Relaxed point defects in PdSe2 (C2/c)

Each is one defect in a periodic cell, named by the atoms that it adds and removes. Nearby atoms may have rearranged, and its site needn't be the most stable one. Unless it was free, the lattice is the bulk crystal's, which may come from another functional.

One interstitial Cd atom (CdPd16Se32, charge +2), loosely relaxed in r2SCAN:
49
Lattice="3.8408 -8.3652 -5.5055 -3.8408 -8.3652 5.5055 -10.9517 0 0.003" pbc="T T T"
Cd -8.053 -10.435 -4.117
Se -4.563 -6.899 -3.089
Se 0.971 -4.838 -3.107
Se -4.524 -11.083 -3.036
Se 0.878 -8.964 -2.981
Pd -0.822 -11.485 -2.769
Pd -6.162 -9.235 -2.714
Pd -0.843 -7.261 -2.722
Pd -6.318 -5.178 -2.73
Se -2.553 -9.739 -2.454
Se -8.015 -7.564 -2.427
Se -2.621 -5.593 -2.449
Se -8.117 -12.207 -2.292
Se -0.911 -3.835 -0.47
Se -1.005 -15.933 -0.336
Se -6.378 -13.963 -0.33
Se -0.985 -11.81 -0.324
Se -6.481 -9.761 -0.297
Se -0.97 -7.673 -0.275
Se -6.445 -5.562 -0.291
Se -6.459 -1.387 -0.31
Pd -8.165 -15.619 -0.032
Pd -2.71 -13.564 -0.035
Pd -2.736 -9.389 0.003
Pd -8.186 -7.301 0.024
Pd -2.784 -5.346 -0.001
Pd -8.217 -3.112 0.014
Pd -2.861 -0.882 -0.031
Pd -8.237 -11.504 0.055
Se -9.898 -0.586 0.245
Se -4.46 -15.282 0.34
Se -4.505 -11.096 0.283
Se -9.95 -9.045 0.31
Se -4.552 -7.015 0.269
Se -9.832 -5.005 0.288
Se -4.507 -2.727 0.293
Se -10.02 -13.196 0.353
Se -8.382 -11.114 2.484
Se -2.925 -9.031 2.456
Se -8.316 -7.012 2.478
Se -3.054 -5.012 2.46
Pd -4.641 -11.504 2.692
Pd -4.685 -7.293 2.726
Pd -10.087 -5.363 2.735
Pd -10.134 -9.402 2.752
Se -6.392 -9.746 3.047
Se -11.878 -7.667 3.023
Se -6.426 -5.551 3.021
Se -11.9 -11.811 3.061

One interstitial Cd atom (CdPd16Se32), relaxed in r2SCAN:
49
Lattice="3.8408 -8.3652 -5.5055 -3.8408 -8.3652 5.5055 -10.9517 0 0.003" pbc="T T T"
Cd 2.905 -10.384 -4.168
Se -4.562 -6.914 -3.076
Se 0.968 -4.851 -3.098
Se -4.516 -11.119 -3.025
Se 0.866 -8.945 -2.983
Pd -0.824 -11.488 -2.756
Pd -6.137 -9.251 -2.721
Pd -0.867 -7.239 -2.722
Pd -6.317 -5.19 -2.732
Se -2.561 -9.747 -2.46
Se -2.637 -5.565 -2.459
Se -7.997 -7.563 -2.445
Se -8.101 -12.163 -2.321
Se -0.925 -3.836 -0.469
Se -1.072 -15.907 -0.334
Se -6.427 -13.923 -0.317
Se -1.01 -11.794 -0.313
Se -6.505 -9.731 -0.305
Se -1.02 -7.656 -0.283
Se -6.464 -5.551 -0.288
Se -6.489 -1.404 -0.313
Pd -8.159 -15.619 -0.026
Pd -2.704 -13.566 -0.034
Pd -8.229 -11.497 0.049
Pd -2.746 -9.402 0.005
Pd -8.174 -7.317 0.023
Pd -2.803 -5.323 0.003
Pd -8.229 -3.14 0.015
Pd -2.885 -0.873 -0.031
Se -9.796 -0.656 0.244
Se -4.471 -15.271 0.334
Se -9.983 -13.216 0.35
Se -4.482 -11.134 0.294
Se -9.93 -9.056 0.304
Se -4.52 -7.034 0.277
Se -9.79 -5.06 0.293
Se -4.464 -2.763 0.3
Se -8.381 -11.115 2.489
Se -2.925 -9.031 2.474
Se -8.314 -7.02 2.493
Se -3.042 -4.998 2.471
Pd -4.642 -11.497 2.708
Pd -10.139 -9.397 2.749
Pd -4.69 -7.282 2.731
Pd -10.074 -5.348 2.743
Se -6.396 -9.734 3.041
Se -11.879 -7.652 3.018
Se -6.424 -5.541 3.007
Se -11.901 -11.818 3.051
